Relaxed point defects in NiCu7 (Fm-3m)

Each is one defect in a periodic cell, named by the atoms that it adds and removes. Nearby atoms may have rearranged, and its site needn't be the most stable one. Unless it was free, the lattice is the bulk crystal's, which may come from another functional.

One interstitial H atom (Cu7HNi), relaxed in r2SCAN with the lattice free:
9
Lattice="3.5718 0 -3.6065 -3.5718 -3.6064 0 -3.5718 0 -3.6064" pbc="T T T"
Cu -1.839 -3.579 -5.472
Cu -0.046 -1.776 -5.438
Cu -3.639 -3.579 -3.634
H -1.644 -3.579 -3.634
Ni -0.031 -3.579 -3.634
Cu 1.733 -1.811 -3.634
Cu -1.839 -1.741 -3.634
Cu -1.839 -3.579 -1.796
Cu -0.046 -1.776 -1.831
